Relaxed point defects in CaSiGaN3 (Cc)

Each is one defect in a periodic cell, named by the atoms that it adds and removes. Nearby atoms may have rearranged, and its site needn't be the most stable one. Unless it was free, the lattice is the bulk crystal's, which may come from another functional.

B in place of one Si atom (BCa12Ga12N36Si11, charge -1), loosely relaxed in r2SCAN:
72
Lattice="9.9439 0 0.0326 0.0556 0 -10.173 -4.9441 8.5743 -5.1028" pbc="T T T"
N 2.067 6.349 -13.414
N -2.064 6.542 -13.256
Ca 5.016 4.656 -12.753
N 5.123 7.098 -12.795
Ca 0.047 7.525 -12.764
Si -3.198 7.705 -12.671
Ga -1.695 4.784 -12.588
Si 1.746 4.814 -12.599
Ga 3.283 7.65 -12.567
N 7.068 2.212 -10.851
N 2.048 5.079 -10.876
N -2.88 7.955 -10.936
N -2.082 4.875 -10.689
N 2.908 7.724 -10.669
N 2.78 1.954 -10.647
N 0.234 1.401 -10.256
N 5.083 4.297 -10.278
N 0.137 7.218 -10.277
Ca 4.954 1.069 -10.19
Ca 0.063 3.843 -10.224
Ca 5.052 6.776 -10.213
B 1.758 0.882 -10.068
Si 1.742 6.608 -10.055
Ga 8.309 0.913 -10.01
Ga 3.223 3.725 -10.033
Si 6.709 3.741 -10.043
Ga -1.698 6.651 -10.046
N 2.077 0.614 -8.46
N 7.007 3.501 -8.317
N 2.041 6.351 -8.328
N 7.869 0.85 -8.111
N 2.875 3.704 -8.131
N -2.091 6.571 -8.149
N 5.097 1.382 -7.715
Ca 0.112 1.757 -7.746
N 0.108 4.227 -7.749
N 5.104 7.117 -7.723
Ca 0.032 7.534 -7.655
Ca 4.99 4.671 -7.644
Ga 3.228 1.9 -7.541
Si 6.708 1.967 -7.499
Ga -1.723 4.793 -7.506
Si 1.715 4.817 -7.514
Ga 3.258 7.643 -7.48
Si -3.224 7.716 -7.503
N 7.002 2.235 -5.77
N 2.009 5.073 -5.788
N -2.911 8.042 -5.799
N 2.859 2.029 -5.631
N -2.114 4.897 -5.613
N 2.877 7.715 -5.588
N 0.106 1.466 -5.211
N 5.068 4.368 -5.171
N 0.11 7.207 -5.19
Ca 4.971 1.084 -5.108
Ca -0.002 3.891 -5.131
Ca 5.057 6.897 -5.098
Si 1.722 0.9 -4.998
Si 6.68 3.772 -4.956
Si 1.713 6.608 -4.969
Ga -1.753 6.7 -4.979
Ga 8.216 0.933 -4.927
Ga 3.231 3.787 -4.948
N 2.042 0.633 -3.287
N 6.982 3.495 -3.231
N 2.841 3.688 -3.05
N 7.824 0.842 -3.033
N 5.055 1.395 -2.605
N 0.083 4.212 -2.645
Ca 0.052 1.746 -2.52
Si 6.676 1.965 -2.399
Ga 3.187 1.916 -2.343

B in place of one Si atom (BCa12Ga12N36Si11, charge +1), loosely relaxed in r2SCAN:
72
Lattice="9.9439 0 0.0326 0.0556 0 -10.173 -4.9441 8.5743 -5.1028" pbc="T T T"
N 2.081 6.358 -13.403
N -2.051 6.498 -13.255
N 5.148 7.106 -12.821
Ca 4.995 4.651 -12.734
Ca 0.044 7.503 -12.747
Si -3.164 7.657 -12.658
Ga -1.722 4.755 -12.586
Si 1.728 4.822 -12.602
Ga 3.322 7.631 -12.549
N 2.037 5.092 -10.883
N -2.878 7.944 -10.934
N 6.986 2.201 -10.844
N 2.531 2.047 -10.702
N -2.154 4.875 -10.695
N 2.917 7.723 -10.669
N 0.998 1.772 -10.456
N 5.032 4.265 -10.265
N 0.132 7.189 -10.26
Ca 4.681 1.057 -10.189
Ca 0.02 3.984 -10.22
Ca 5.066 6.769 -10.19
Si 1.748 6.614 -10.051
B 1.937 0.697 -9.991
Si 6.661 3.748 -10.017
Ga 3.18 3.81 -10
Ga -1.712 6.646 -10.033
Ga 7.773 0.794 -9.936
N 2.195 0.55 -8.459
N 6.992 3.51 -8.308
N 2.074 6.332 -8.33
N 7.938 0.881 -8.096
N 2.852 3.666 -8.119
N -2.085 6.574 -8.136
Ca 0.225 1.799 -7.772
N 5.13 1.362 -7.75
N 0.103 4.235 -7.745
N 5.116 7.113 -7.665
Ca 0.049 7.506 -7.654
Ca 4.968 4.663 -7.622
Ga 3.279 1.892 -7.502
Si 6.713 1.991 -7.479
Ga -1.73 4.794 -7.498
Si 1.712 4.81 -7.509
Ga 3.271 7.633 -7.489
Si -3.213 7.715 -7.492
N 6.996 2.217 -5.762
N 2.011 5.064 -5.787
N -2.823 8.003 -5.771
N 2.867 2.004 -5.619
N -2.117 4.87 -5.606
N 2.936 7.675 -5.57
N 0.101 1.463 -5.232
N 5.063 4.332 -5.17
N 0.149 7.236 -5.184
Ca 4.983 1.05 -5.089
Ca -0.003 3.873 -5.136
Ca 5.109 6.766 -5.094
Si 1.71 0.882 -5.001
Ga 3.228 3.776 -4.957
Ga -1.693 6.63 -4.958
Si 1.725 6.574 -4.951
Ga 8.214 0.925 -4.929
Si 6.674 3.747 -4.945
N 1.995 0.63 -3.282
N 6.95 3.464 -3.219
N 2.816 3.703 -3.068
N 7.765 0.82 -3.025
N 4.977 1.386 -2.552
Ca 0.003 1.784 -2.576
N 0.064 4.225 -2.641
Ga 3.126 1.939 -2.442
Si 6.611 1.945 -2.406

B in place of one Si atom (BCa12Ga12N36Si11, charge +3, atomic moments summing to 1.4 μB), loosely relaxed in r2SCAN:
72
Lattice="9.9439 0 0.0326 0.0556 0 -10.173 -4.9441 8.5743 -5.1028" pbc="T T T"
N 2.081 6.339 -13.414
N -2.06 6.519 -13.26
N 5.129 7.117 -12.813
Ca 5.009 4.664 -12.741
Ca 0.059 7.479 -12.741
Ga -1.729 4.764 -12.585
Si 1.724 4.815 -12.603
Si -3.192 7.634 -12.637
Ga 3.297 7.621 -12.552
N 7.009 2.208 -10.85
N 2.039 5.081 -10.885
N -2.891 7.956 -10.931
N 2.519 2.045 -10.702
N -2.163 4.898 -10.699
N 2.898 7.718 -10.678
N 1.227 1.825 -10.528
N 5.056 4.272 -10.296
N 0.124 7.157 -10.258
Ca 4.774 1.08 -10.202
Ca -0.022 4.081 -10.203
Ca 5.051 6.79 -10.183
Si 6.679 3.752 -10.019
Ga 3.248 3.951 -9.961
Si 1.743 6.612 -10.049
Ga -1.724 6.661 -10.03
B 1.979 0.569 -9.93
Ga 7.766 0.785 -9.932
N 2.111 0.567 -8.462
N 6.986 3.507 -8.313
N 2.088 6.315 -8.339
N 7.917 0.871 -8.096
N 2.87 3.665 -8.13
N -2.082 6.58 -8.124
N 5.108 1.342 -7.763
N 0.105 4.211 -7.75
Ca 0.071 7.49 -7.66
Ca 0.13 1.796 -7.602
Ca 4.999 4.683 -7.589
N 5.116 7.134 -7.639
Ga 3.284 1.911 -7.493
Si 6.692 1.987 -7.489
Ga -1.731 4.786 -7.5
Si 1.713 4.801 -7.51
Ga 3.261 7.629 -7.486
Si -3.218 7.713 -7.511
N 6.983 2.21 -5.773
N 2.01 5.061 -5.794
N -2.834 8.007 -5.765
N 2.852 2.007 -5.618
N -2.126 4.861 -5.614
N 2.922 7.674 -5.574
N 0.081 1.466 -5.184
N 5.058 4.325 -5.161
N 0.131 7.233 -5.186
Ca 4.991 1.016 -5.124
Ca -0.005 3.904 -5.115
Ca 5.064 6.723 -5.077
Si 1.7 0.886 -4.995
Ga 3.227 3.782 -4.967
Ga -1.683 6.591 -4.955
Si 1.715 6.569 -4.957
Ga 8.178 0.914 -4.933
Si 6.668 3.736 -4.948
N 1.996 0.641 -3.27
N 6.96 3.466 -3.223
N 2.817 3.697 -3.059
N 7.758 0.808 -3.033
Ca -0.042 1.787 -2.668
Ga 3.206 1.934 -2.58
N 0.059 4.216 -2.615
N 4.998 1.369 -2.549
Si 6.631 1.951 -2.414

B in place of one Si atom (BCa12Ga12N36Si11, atomic moments summing to 0.7 μB), loosely relaxed in r2SCAN:
72
Lattice="9.9439 0 0.0326 0.0556 0 -10.173 -4.9441 8.5743 -5.1028" pbc="T T T"
N 2.072 6.356 -13.414
N -2.042 6.544 -13.262
Ca 5.018 4.646 -12.755
N 5.14 7.091 -12.811
Ca 0.061 7.535 -12.758
Si -3.184 7.693 -12.676
Ga -1.697 4.787 -12.591
Si 1.74 4.821 -12.603
Ga 3.305 7.648 -12.576
N 7.071 2.214 -10.854
N 2.037 5.079 -10.877
N -2.882 7.963 -10.944
N 2.652 1.99 -10.683
N -2.105 4.891 -10.696
N 2.919 7.72 -10.68
N 5.069 4.262 -10.284
N 0.142 7.229 -10.276
Ca 4.936 1.078 -10.186
N 0.287 1.378 -10.231
Ca 0.033 3.893 -10.213
Ca 5.063 6.767 -10.217
Si 1.747 6.617 -10.058
B 1.768 0.825 -10.044
Ga 8.276 0.92 -10.022
Si 6.708 3.744 -10.041
Ga 3.207 3.766 -10.021
Ga -1.696 6.666 -10.049
N 2.099 0.612 -8.467
N 7.022 3.51 -8.323
N 2.059 6.35 -8.335
N 7.91 0.862 -8.126
N 2.875 3.696 -8.131
N -2.074 6.58 -8.149
N 5.118 1.389 -7.732
Ca 0.142 1.788 -7.697
N 0.117 4.234 -7.749
N 5.117 7.115 -7.716
Ca 0.051 7.54 -7.665
Ca 4.998 4.661 -7.639
Ga 3.248 1.902 -7.532
Si 6.73 1.977 -7.509
Ga -1.714 4.804 -7.507
Si 1.723 4.824 -7.515
Ga 3.271 7.636 -7.483
Si -3.213 7.716 -7.508
N 7.019 2.235 -5.781
N 2.019 5.086 -5.791
N -2.885 8.045 -5.797
N 2.86 2.028 -5.633
N -2.11 4.904 -5.615
N 2.922 7.718 -5.581
N 0.105 1.477 -5.195
N 5.072 4.343 -5.175
N 0.135 7.237 -5.196
Ca 4.985 1.098 -5.106
Ca 0.004 3.909 -5.123
Ca 5.086 6.829 -5.105
Si 1.721 0.9 -5
Ga 3.23 3.791 -4.957
Si 6.691 3.768 -4.961
Si 1.734 6.62 -4.968
Ga -1.723 6.698 -4.979
Ga 8.215 0.925 -4.935
N 2.035 0.635 -3.289
N 6.987 3.49 -3.236
N 2.834 3.698 -3.057
N 7.795 0.829 -3.039
N 5.03 1.416 -2.568
Ca 0.027 1.746 -2.579
N 0.08 4.205 -2.633
Ga 3.164 1.929 -2.39
Si 6.667 1.969 -2.402

B in place of one Si atom (BCa12Ga12N36Si11, charge +2, atomic moments summing to 0.7 μB), loosely relaxed in r2SCAN:
72
Lattice="9.9439 0 0.0326 0.0556 0 -10.173 -4.9441 8.5743 -5.1028" pbc="T T T"
N 2.084 6.344 -13.412
N -2.062 6.51 -13.257
N 5.134 7.12 -12.811
Ca 5.004 4.676 -12.74
Ca 0.051 7.477 -12.74
Si -3.181 7.655 -12.652
Ga -1.729 4.761 -12.587
Si 1.727 4.818 -12.603
Ga 3.304 7.624 -12.551
N 2.035 5.09 -10.887
N -2.886 7.956 -10.932
N 6.988 2.204 -10.845
N 2.556 2.041 -10.672
N -2.152 4.88 -10.697
N 2.9 7.724 -10.674
N 1.183 1.811 -10.51
N 5.047 4.287 -10.282
N 0.124 7.17 -10.259
Ca 4.72 1.034 -10.191
Ca 0.001 4.042 -10.211
Ca 5.055 6.789 -10.185
B 1.985 0.64 -9.974
Si 6.666 3.753 -10.019
Ga 3.22 3.884 -9.997
Ga -1.723 6.65 -10.034
Si 1.742 6.614 -10.05
Ga 7.753 0.787 -9.93
N 2.138 0.568 -8.46
N 6.981 3.507 -8.311
N 2.076 6.325 -8.335
N 7.921 0.876 -8.094
N 2.87 3.668 -8.135
N -2.089 6.568 -8.136
N 5.114 1.341 -7.756
N 0.107 4.208 -7.749
N 5.114 7.137 -7.658
Ca 0.052 7.49 -7.657
Ca 0.157 1.782 -7.629
Ca 4.983 4.686 -7.609
Ga 3.275 1.899 -7.508
Si 6.692 1.987 -7.484
Ga -1.731 4.783 -7.5
Si 1.716 4.801 -7.517
Ga 3.264 7.632 -7.488
Si -3.211 7.71 -7.495
N 6.982 2.211 -5.767
N 2.019 5.06 -5.797
N -2.822 7.995 -5.77
N 2.851 2.01 -5.625
N -2.115 4.859 -5.609
N 2.93 7.677 -5.572
N 0.086 1.465 -5.187
N 5.062 4.336 -5.167
N 0.143 7.216 -5.184
Ca 4.977 1.026 -5.116
Ca 0.004 3.901 -5.121
Ca 5.095 6.754 -5.086
Si 1.707 0.887 -4.99
Ga 3.234 3.78 -4.966
Ga -1.692 6.61 -4.958
Si 1.726 6.567 -4.958
Ga 8.184 0.92 -4.925
Si 6.67 3.742 -4.947
N 2.003 0.638 -3.267
N 6.949 3.465 -3.22
N 2.819 3.7 -3.065
N 7.759 0.817 -3.025
Ca -0.025 1.788 -2.64
N 0.061 4.223 -2.632
N 4.986 1.37 -2.549
Ga 3.179 1.943 -2.515
Si 6.616 1.95 -2.408
